Li2SrSnTe4 (I-42m)

This crystal was modelled from Li2SrSnSe4 (I-42m; itself a constructed crystal) by replacing Se by Te.

Our DFT code relaxed the cell in r2SCAN, with our DFT code's soft PAW datasets, plane waves to 500 eV, Gaussian smearing of 0.02 eV. That geometry also served for the hybrid HSE06 (our DFT code). A copy was also relaxed with PBEsol (our DFT code).

Computing times, on virtual CPUs of a shared AMD EPYC server
Method | k-points | One run
r2SCAN (our DFT code) | 5×5×5 | 68 s on 1 CPU
PBEsol (our DFT code) | 5×5×5 | 33 s on 1 CPU
r2SCAN+D3(BJ)-ATM (our DFT code) | 5×5×5 | 35 s on 1 CPU
HSE06 (our DFT code) | 3×3×3 | 57 s on 1 CPU
One run is the wall time to compute the 8-atom cell from scratch, at fixed geometry with those k-points, plus any analysis of its bands, orbitals and charges, which differs between methods.

Spin-orbit coupling is left out of the properties listed below, though the crystal holds Te.

{"space_group": "I-42m (No. 121)", "abc_angstrom": [7.666, 7.666, 8.817], "angles": [90, 90, 90], "sites": [["Li", "4d", 0, 0.5, 0.25], ["Te", "8i", 0.2087, 0.2087, 0.3225], ["Sr", "2a", 0, 0, 0], ["Sn", "2b", 0, 0, 0.5]]}

Sr has 8 Te at 3.52 to 3.63 Å; Li has 4 Te at 2.82 Å; Sn has 4 Te at 2.75 Å.

Property | r2SCAN | HSE06 | PBEsol
Band gap (eV) | 0.80 | 1.19 | 0.31
Formation energy (eV/atom) | −1.019 | n/a | −0.844
Volume per atom (Å³) | 32.39 | n/a | 30.76
Bulk modulus (GPa) | n/a | n/a | 27
Harmonic-mean electron mass (m_e) | 0.322 | n/a | 0.280
Harmonic-mean hole mass (m_e) | 0.51 | n/a | 0.42

In r2SCAN the gap is direct; the valence edge is mainly Te p; the conduction edge is mainly Te p and Sn s. Local-orbital BLYP in the program SIESTA disagrees on the volume per atom, giving 35.97 Å³.

At 0 K, r2SCAN finds no imaginary vibration at the zone centre.